Relaxed structures: C2/m Ga2O3(100) on I-42d CuAlSe2(101)

4 cells of Ga2O3(100) on 2 of CuAlSe2(101), with [001] along [010]; the film is strained by +1.5% and −4.0% in the plane and +1.7% along its normal. The learned potential PET-MAD placed the film on the substrate, for up to three pairs of terminations. DFT then relaxed up to 6 Å on each side of the interface, with the rest of the substrate held and the rest of the film rigid, and the same atoms of each slab alone.

The interface (20 Al, 20 Cu, 64 Ga, 96 O and 40 Se atoms), relaxed in r2SCAN+rVV10:
240
Lattice="5.5753 0 0 0 12.3435 0 0 0 61.44" pbc="T T F"
Se 3.804 1.655 6.785
Se 1.016 7.827 6.785
Cu 5.459 0.36 7.57
Cu 2.671 6.532 7.57
Cu 5.234 2.908 8.122
Cu 2.446 9.079 8.122
Se 4.31 5.214 8.41
Se 1.522 11.385 8.41
Al 2.887 1.017 8.863
Al 0.099 7.189 8.863
Se 1.459 2.843 9.624
Se 4.247 9.015 9.624
Al 2.794 4.758 10.216
Al 0.006 10.93 10.216
Se 4.179 0.419 10.834
Se 1.391 6.59 10.834
Cu 0 2.277 11.452
Cu 2.787 8.448 11.452
Se 4.17 4.128 12.081
Se 1.382 10.3 12.081
Cu 0 5.986 12.703
Cu 2.788 12.158 12.703
Se 1.394 1.677 13.335
Se 4.181 7.849 13.335
Al 2.788 3.53 13.947
Al 0 9.701 13.947
Se 1.405 5.387 14.568
Se 4.193 11.559 14.568
Al 0 1.073 15.19
Al 2.788 7.245 15.19
Se 4.181 2.926 15.802
Se 1.394 9.098 15.802
Cu 0 4.789 16.434
Cu 2.788 10.961 16.434
Se 1.382 0.475 17.055
Se 4.17 6.646 17.055
Cu 2.788 2.333 17.677
Cu 0 8.504 17.677
Se 1.394 4.195 18.309
Se 4.181 10.367 18.309
Al 2.788 6.048 18.921
Al 0 12.22 18.921
Se 4.193 1.734 19.543
Se 1.405 7.906 19.543
Al 0 3.592 20.164
Al 2.788 9.763 20.164
Se 4.181 5.444 20.776
Se 1.394 11.616 20.776
Cu 2.788 1.135 21.408
Cu 0 7.307 21.408
Se 1.382 2.993 22.03
Se 4.17 9.165 22.03
Cu 2.788 4.851 22.651
Cu 0 11.023 22.651
Se 4.181 0.542 23.283
Se 1.394 6.714 23.283
Al 0 2.394 23.895
Al 2.788 8.566 23.895
Se 4.193 4.252 24.517
Se 1.405 10.424 24.517
Al 0 6.11 25.138
Al 2.788 12.282 25.138
Se 1.398 1.793 25.761
Se 4.197 7.961 25.762
Cu 2.835 3.629 26.439
Cu 0.05 9.802 26.429
Se 4.204 11.702 26.944
Se 1.383 5.508 26.974
Cu 0.069 1.192 27.686
Cu 2.89 7.287 27.664
Se 1.5 9.141 28.269
Se 4.161 2.976 28.366
Al 2.708 11.155 28.733
Al 5.494 4.92 28.79
Se 1.394 0.58 29.608
Se 4.238 6.809 29.646
Al 2.584 2.533 30.193
Al 0.124 8.615 30.167
Se 4.532 10.655 30.154
Se 1.474 4.526 30.436
O 0.349 8.47 31.986
O 2.942 2.416 32.058
O 5.416 2.635 32.52
O 3.225 5.67 32.541
O 3.268 8.773 32.477
Ga 4.12 10.526 32.501
O 2.945 11.997 32.534
O 0.078 5.769 32.639
Ga 4.407 7.22 32.555
O 5.457 11.991 32.617
Ga 4.247 1.092 32.709
Ga 4.524 4.287 32.697
Ga 1.512 2.606 33.314
Ga 1.641 8.735 33.329
Ga 1.672 5.691 33.483
Ga 1.433 11.902 33.526
O 1.621 4.091 34.417
O 1.508 10.259 34.386
O 1.526 1.157 34.465
O 1.651 7.272 34.456
O 4.408 7.313 34.501
O 4.291 10.359 34.454
O 4.221 1.151 34.592
O 4.322 4.178 34.574
Ga 4.37 5.773 35.502
Ga 4.346 8.844 35.489
Ga 4.321 11.889 35.481
Ga 4.351 2.666 35.595
Ga 1.459 1.107 36.41
Ga 1.485 4.17 36.401
O 0.346 5.72 36.431
Ga 1.476 7.281 36.4
Ga 1.464 10.33 36.391
O 0.313 11.886 36.393
O 0.311 2.648 36.53
O 0.296 8.812 36.478
O 2.825 2.646 36.601
O 2.857 5.731 36.555
O 2.842 8.822 36.563
O 2.821 11.877 36.551
O 1.713 1.108 38.395
O 1.713 4.194 38.395
O 1.713 7.28 38.395
O 1.713 10.366 38.395
O 4.255 1.077 38.513
O 4.255 4.163 38.513
O 4.255 7.249 38.513
O 4.255 10.335 38.513
Ga 3.094 2.62 38.551
Ga 3.094 5.706 38.551
Ga 3.094 8.792 38.551
Ga 3.094 11.878 38.551
Ga 0.216 1.096 39.481
Ga 0.216 4.182 39.481
Ga 0.216 7.268 39.481
Ga 0.216 10.354 39.481
O 0.238 2.639 40.5
O 2.937 2.631 40.497
O 0.238 5.725 40.5
O 2.937 5.717 40.497
O 0.238 8.811 40.5
O 2.937 8.803 40.497
O 0.238 11.897 40.5
O 2.937 11.889 40.497
Ga 2.957 1.088 41.515
Ga 2.957 4.174 41.515
Ga 2.957 7.26 41.515
Ga 2.957 10.346 41.515
Ga 0.08 2.649 42.446
Ga 0.08 5.735 42.446
Ga 0.08 8.821 42.446
Ga 0.08 11.907 42.446
O 4.494 1.107 42.482
O 4.494 4.193 42.482
O 4.494 7.279 42.482
O 4.494 10.365 42.482
O 1.46 1.077 42.601
O 1.46 4.163 42.601
O 1.46 7.249 42.601
O 1.46 10.335 42.601
O 0.313 2.651 44.436
O 0.313 5.737 44.436
O 0.313 8.823 44.436
O 0.313 11.909 44.436
Ga 1.694 1.078 44.592
O 2.855 2.62 44.554
Ga 1.694 4.163 44.592
O 2.855 5.706 44.554
Ga 1.694 7.249 44.592
O 2.855 8.792 44.554
Ga 1.694 10.335 44.592
O 2.855 11.878 44.554
Ga 4.392 2.639 45.523
Ga 4.392 5.725 45.523
Ga 4.392 8.811 45.523
Ga 4.392 11.897 45.523
O 1.537 1.088 46.538
O 4.414 1.097 46.541
O 1.537 4.174 46.538
O 4.414 4.182 46.541
O 1.537 7.26 46.538
O 4.414 7.268 46.541
O 1.537 10.346 46.538
O 4.414 10.354 46.541
Ga 1.557 2.631 47.556
Ga 1.557 5.717 47.556
Ga 1.557 8.803 47.556
Ga 1.557 11.889 47.556
Ga 4.256 1.106 48.487
O 3.094 2.65 48.523
Ga 4.256 4.192 48.487
O 3.094 5.736 48.523
Ga 4.256 7.278 48.487
O 3.094 8.822 48.523
Ga 4.256 10.364 48.487
O 3.094 11.908 48.523
O 0.061 2.62 48.642
O 0.061 5.706 48.642
O 0.061 8.792 48.642
O 0.061 11.878 48.642
O 4.512 1.088 50.466
O 4.512 4.174 50.466
O 4.512 7.26 50.466
O 4.512 10.346 50.466
O 1.45 1.085 50.563
O 1.45 4.171 50.563
O 1.45 7.257 50.563
O 1.45 10.343 50.563
Ga 0.298 2.629 50.654
Ga 0.298 5.715 50.654
Ga 0.298 8.801 50.654
Ga 0.298 11.887 50.654
Ga 2.995 1.087 51.493
Ga 2.995 4.173 51.493
Ga 2.995 7.258 51.493
Ga 2.995 10.344 51.493
O 3.022 2.63 52.483
O 3.022 5.716 52.483
O 3.022 8.801 52.483
O 3.022 11.887 52.483
O 0.194 2.628 52.621
O 0.194 5.714 52.621
O 0.194 8.8 52.621
O 0.194 11.886 52.621
Ga 0.204 1.086 53.665
Ga 0.204 4.171 53.665
Ga 0.204 7.257 53.665
Ga 0.204 10.343 53.665
Ga 2.999 2.63 54.381
Ga 2.999 5.716 54.381
Ga 2.999 8.802 54.381
Ga 2.999 11.887 54.381
O 1.774 1.087 54.624
O 4.217 1.085 54.64
O 1.774 4.173 54.624
O 4.217 4.171 54.64
O 1.774 7.259 54.624
O 4.217 7.257 54.64
O 1.774 10.345 54.624
O 4.217 10.343 54.64

The strained slab of C2/m Ga2O3(100) alone (64 Ga and 96 O atoms), relaxed in r2SCAN+rVV10:
160
Lattice="5.5753 0 0 0 12.3435 0 0 0 35.84" pbc="T T F"
O 3.127 2.639 6.807
O 5.573 2.639 6.828
O 3.128 5.725 6.808
O 5.573 5.725 6.828
O 3.128 8.812 6.808
O 5.573 8.811 6.828
O 3.127 11.897 6.807
O 5.574 11.897 6.827
Ga 4.348 1.096 7.055
Ga 4.348 4.182 7.056
Ga 4.348 7.268 7.056
Ga 4.348 10.355 7.056
Ga 1.568 2.639 7.785
Ga 1.568 5.725 7.785
Ga 1.568 8.811 7.785
Ga 1.568 11.896 7.785
O 1.582 1.096 8.827
O 1.582 4.182 8.827
O 1.582 7.268 8.827
O 1.582 10.353 8.827
O 4.328 1.097 8.951
O 4.328 4.183 8.951
O 4.328 7.269 8.951
O 4.328 10.355 8.951
Ga 4.356 2.641 9.94
Ga 4.356 5.727 9.94
Ga 4.356 8.812 9.94
Ga 4.356 11.898 9.94
Ga 1.478 1.096 10.794
Ga 1.478 4.182 10.794
Ga 1.478 7.268 10.794
Ga 1.478 10.354 10.794
O 0.325 2.64 10.872
O 0.325 5.726 10.872
O 0.325 8.812 10.872
O 0.325 11.897 10.872
O 2.84 2.638 10.971
O 2.84 5.724 10.971
O 2.84 8.809 10.971
O 2.84 11.895 10.971
O 1.715 1.107 12.798
O 1.715 4.193 12.798
O 1.715 7.279 12.798
O 1.715 10.365 12.798
O 4.257 1.077 12.915
O 4.257 4.162 12.915
O 4.257 7.248 12.915
O 4.257 10.334 12.915
Ga 3.096 2.62 12.953
Ga 3.096 5.706 12.953
Ga 3.096 8.792 12.953
Ga 3.096 11.877 12.953
Ga 0.218 1.095 13.884
Ga 0.218 4.181 13.884
Ga 0.218 7.267 13.884
Ga 0.218 10.353 13.884
O 0.24 2.639 14.902
O 2.939 2.63 14.899
O 0.24 5.725 14.902
O 2.939 5.716 14.899
O 0.24 8.81 14.902
O 2.939 8.802 14.899
O 0.24 11.896 14.902
O 2.939 11.888 14.899
Ga 2.959 1.088 15.917
Ga 2.959 4.174 15.917
Ga 2.959 7.26 15.917
Ga 2.959 10.345 15.917
Ga 0.082 2.648 16.848
Ga 0.082 5.734 16.848
Ga 0.082 8.82 16.848
Ga 0.082 11.906 16.848
O 4.496 1.106 16.884
O 4.496 4.192 16.884
O 4.496 7.278 16.884
O 4.496 10.364 16.884
O 1.462 1.076 17.004
O 1.462 4.162 17.004
O 1.462 7.248 17.004
O 1.462 10.334 17.004
O 0.315 2.65 18.839
O 0.315 5.736 18.839
O 0.315 8.822 18.839
O 0.315 11.908 18.839
Ga 1.697 1.077 18.994
O 2.857 2.62 18.956
Ga 1.697 4.163 18.994
O 2.857 5.705 18.956
Ga 1.697 7.249 18.994
O 2.857 8.791 18.956
Ga 1.697 10.335 18.994
O 2.857 11.877 18.956
Ga 4.394 2.638 19.925
Ga 4.394 5.724 19.925
Ga 4.394 8.81 19.925
Ga 4.394 11.896 19.925
O 1.54 1.087 20.94
O 4.416 1.096 20.944
O 1.54 4.173 20.94
O 4.416 4.182 20.944
O 1.54 7.259 20.94
O 4.416 7.268 20.944
O 1.54 10.345 20.94
O 4.416 10.353 20.944
Ga 1.559 2.631 21.959
Ga 1.559 5.717 21.959
Ga 1.559 8.802 21.959
Ga 1.559 11.888 21.959
Ga 4.258 1.105 22.889
O 3.096 2.649 22.925
Ga 4.258 4.191 22.889
O 3.096 5.735 22.925
Ga 4.258 7.277 22.889
O 3.096 8.821 22.925
Ga 4.258 10.363 22.889
O 3.096 11.907 22.925
O 0.063 2.619 23.045
O 0.063 5.705 23.045
O 0.063 8.791 23.045
O 0.063 11.877 23.045
O 4.514 1.087 24.868
O 4.514 4.173 24.868
O 4.514 7.259 24.868
O 4.514 10.345 24.868
O 1.452 1.085 24.965
O 1.452 4.17 24.965
O 1.452 7.256 24.965
O 1.452 10.342 24.965
Ga 0.301 2.628 25.056
Ga 0.301 5.714 25.056
Ga 0.301 8.8 25.056
Ga 0.301 11.886 25.056
Ga 2.998 1.086 25.896
Ga 2.998 4.172 25.896
Ga 2.998 7.258 25.896
Ga 2.998 10.344 25.896
O 3.025 2.629 26.886
O 3.025 5.715 26.886
O 3.025 8.801 26.886
O 3.025 11.887 26.886
O 0.196 2.628 27.023
O 0.196 5.714 27.023
O 0.196 8.8 27.023
O 0.196 11.885 27.023
Ga 0.207 1.085 28.068
Ga 0.207 4.171 28.068
Ga 0.207 7.257 28.068
Ga 0.207 10.342 28.068
Ga 3.001 2.629 28.783
Ga 3.001 5.715 28.783
Ga 3.001 8.801 28.783
Ga 3.001 11.887 28.783
O 1.776 1.087 29.026
O 4.22 1.085 29.042
O 1.776 4.172 29.026
O 4.22 4.17 29.042
O 1.776 7.258 29.026
O 4.22 7.256 29.042
O 1.776 10.344 29.026
O 4.22 10.342 29.042

The interface (20 Al, 20 Cu, 64 Ga, 96 O and 40 Se atoms), relaxed in r2SCAN+rVV10:
240
Lattice="5.5753 0 0 0 12.3435 0 0 0 61.44" pbc="T T F"
Se 4.197 5.327 6.574
Se 1.409 11.499 6.574
Se 1.351 2.928 7.534
Se 4.138 9.099 7.534
Al 2.342 0.839 7.821
Al 5.13 7.01 7.821
Al 2.795 4.652 8.321
Al 0.007 10.823 8.321
Se 4.282 0.416 9.076
Se 1.495 6.588 9.076
Cu 0.175 2.303 9.516
Cu 2.963 8.474 9.516
Se 4.17 4.068 10.23
Se 1.383 10.24 10.23
Cu 5.533 5.962 10.805
Cu 2.746 12.133 10.805
Se 1.403 1.677 11.502
Se 4.191 7.849 11.502
Al 2.788 3.53 12.098
Al 0 9.701 12.098
Se 1.405 5.387 12.72
Se 4.193 11.559 12.72
Al 0 1.073 13.341
Al 2.788 7.245 13.341
Se 4.181 2.926 13.953
Se 1.394 9.098 13.953
Cu 0 4.789 14.585
Cu 2.788 10.961 14.585
Se 1.382 0.475 15.207
Se 4.17 6.646 15.207
Cu 2.788 2.333 15.829
Cu 0 8.504 15.829
Se 1.394 4.195 16.46
Se 4.181 10.367 16.46
Al 2.788 6.048 17.072
Al 0 12.22 17.072
Se 4.193 1.734 17.694
Se 1.405 7.906 17.694
Al 0 3.592 18.316
Al 2.788 9.763 18.316
Se 4.181 5.444 18.927
Se 1.394 11.616 18.927
Cu 2.788 1.135 19.559
Cu 0 7.307 19.559
Se 1.382 2.993 20.181
Se 4.17 9.165 20.181
Cu 2.788 4.851 20.803
Cu 0 11.023 20.803
Se 4.181 0.542 21.435
Se 1.394 6.714 21.435
Al 0 2.394 22.046
Al 2.788 8.566 22.046
Se 4.193 4.252 22.668
Se 1.405 10.424 22.668
Al 0 6.11 23.29
Al 2.788 12.282 23.29
Se 1.394 1.791 23.901
Se 4.181 7.962 23.901
Cu 2.788 3.654 24.533
Cu 0 9.825 24.533
Se 1.382 5.511 25.155
Se 4.17 11.683 25.155
Cu 5.568 1.2 25.785
Cu 2.75 7.389 25.761
Se 4.19 3.08 26.413
Se 1.395 9.279 26.399
Al 0.012 4.918 27.04
Al 2.806 11.095 27.037
Se 1.475 0.655 27.613
Se 4.248 6.836 27.555
Al 2.822 2.532 28.31
Al 0.08 8.65 28.302
Se 1.491 4.447 28.902
Se 4.189 10.497 28.932
Cu 5.343 0.188 29.102
Cu 2.518 6.639 29.07
Se 4.157 1.895 30.125
Se 1.025 7.914 30.277
Cu 2.669 9.489 30.33
Cu 0.158 3.59 30.541
O 2.788 9.649 32.544
O 2.761 0.315 32.637
O 5.25 0.345 32.648
O 2.831 3.522 32.641
O 5.345 3.561 32.553
O 2.821 6.566 32.628
Ga 3.96 1.883 32.676
O 5.257 6.547 32.704
O 5.232 9.651 32.668
Ga 4.034 5.038 32.874
Ga 4.059 8.087 32.857
Ga 4.028 11.192 32.862
Ga 1.222 0.375 33.621
Ga 1.28 3.496 33.627
Ga 1.27 6.567 33.611
Ga 1.245 9.647 33.589
O 1.266 1.94 34.628
O 4.025 1.938 34.648
O 1.276 8.117 34.636
O 1.26 11.168 34.649
O 1.288 5.032 34.66
O 4.034 5.011 34.763
O 4.004 8.109 34.754
O 3.997 11.178 34.756
Ga 4.035 0.415 35.686
Ga 4.041 3.442 35.707
Ga 4.047 6.559 35.743
Ga 4.045 9.648 35.754
O 0.001 0.396 36.644
Ga 1.166 1.932 36.598
Ga 1.161 5.017 36.607
Ga 1.17 8.109 36.603
Ga 1.159 11.193 36.601
O 0.005 3.467 36.663
O 0.015 6.567 36.679
O 0.01 9.645 36.691
O 2.534 0.403 36.76
O 2.535 3.466 36.767
O 2.532 6.566 36.777
O 2.527 9.649 36.782
O 1.408 1.923 38.598
O 1.408 5.008 38.598
O 1.408 8.094 38.598
O 1.408 11.18 38.598
O 3.95 1.953 38.716
O 3.95 5.039 38.716
O 3.95 8.125 38.716
O 3.95 11.211 38.716
Ga 2.789 0.41 38.753
Ga 2.789 3.496 38.753
Ga 2.789 6.582 38.753
Ga 2.789 9.668 38.753
Ga 5.487 1.935 39.684
Ga 5.487 5.021 39.684
Ga 5.487 8.106 39.684
Ga 5.487 11.192 39.684
O 2.632 0.4 40.699
O 5.509 0.391 40.703
O 2.632 3.486 40.699
O 5.509 3.477 40.703
O 2.632 6.572 40.699
O 5.509 6.563 40.703
O 5.509 9.649 40.703
O 2.632 9.657 40.699
Ga 2.652 1.942 41.718
Ga 2.652 5.028 41.718
Ga 2.652 8.114 41.718
Ga 2.652 11.2 41.718
Ga 5.35 0.382 42.648
Ga 5.35 3.468 42.648
Ga 5.35 6.553 42.648
Ga 5.35 9.639 42.648
O 4.189 1.924 42.685
O 4.189 5.01 42.685
O 4.189 8.095 42.685
O 4.189 11.181 42.685
O 1.156 1.954 42.804
O 1.156 5.039 42.804
O 1.156 8.125 42.804
O 1.156 11.211 42.804
O 0.009 0.38 44.639
O 0.009 3.465 44.639
O 0.009 6.551 44.639
O 0.009 9.637 44.639
O 2.551 0.41 44.757
Ga 1.39 1.953 44.794
O 2.551 3.496 44.757
Ga 1.39 5.039 44.794
O 2.551 6.582 44.757
Ga 1.39 8.125 44.794
O 2.551 9.668 44.757
Ga 1.39 11.211 44.794
Ga 4.087 0.392 45.725
Ga 4.087 3.478 45.725
Ga 4.087 6.563 45.725
Ga 4.087 9.649 45.725
O 1.233 1.943 46.74
O 4.109 1.934 46.744
O 1.233 5.029 46.74
O 4.109 5.02 46.744
O 1.233 8.115 46.74
O 4.109 8.106 46.744
O 1.233 11.2 46.74
O 4.109 11.192 46.744
Ga 1.252 0.399 47.759
Ga 1.252 3.485 47.759
Ga 1.252 6.571 47.759
Ga 1.252 9.657 47.759
O 2.789 0.381 48.726
Ga 3.951 1.925 48.69
O 2.789 3.467 48.726
Ga 3.951 5.011 48.69
O 2.789 6.553 48.726
Ga 3.951 8.096 48.69
O 2.789 9.638 48.726
Ga 3.951 11.182 48.69
O 5.332 0.411 48.845
O 5.332 3.497 48.845
O 5.332 6.582 48.845
O 5.332 9.668 48.845
O 4.207 1.942 50.668
O 4.207 5.028 50.668
O 4.207 8.114 50.668
O 4.207 11.2 50.668
O 1.145 1.946 50.766
O 1.145 5.031 50.766
O 1.145 8.117 50.766
O 1.145 11.203 50.766
Ga 5.569 0.402 50.856
Ga 5.569 3.488 50.856
Ga 5.569 6.573 50.856
Ga 5.569 9.659 50.856
Ga 2.691 1.944 51.696
Ga 2.691 5.03 51.696
Ga 2.691 8.116 51.696
Ga 2.691 11.202 51.696
O 2.718 0.401 52.686
O 2.718 3.487 52.686
O 2.718 6.573 52.686
O 2.718 9.659 52.686
O 5.464 0.402 52.824
O 5.464 3.488 52.824
O 5.464 6.574 52.824
O 5.464 9.66 52.824
Ga 5.475 1.945 53.868
Ga 5.475 5.031 53.868
Ga 5.475 8.117 53.868
Ga 5.475 11.203 53.868
Ga 2.694 0.401 54.583
Ga 2.694 3.487 54.583
Ga 2.694 6.573 54.583
Ga 2.694 9.659 54.583
O 1.469 1.943 54.827
O 3.913 1.945 54.843
O 1.469 5.029 54.827
O 3.913 5.031 54.843
O 1.469 8.115 54.827
O 3.913 8.117 54.843
O 1.469 11.201 54.827
O 3.913 11.203 54.843
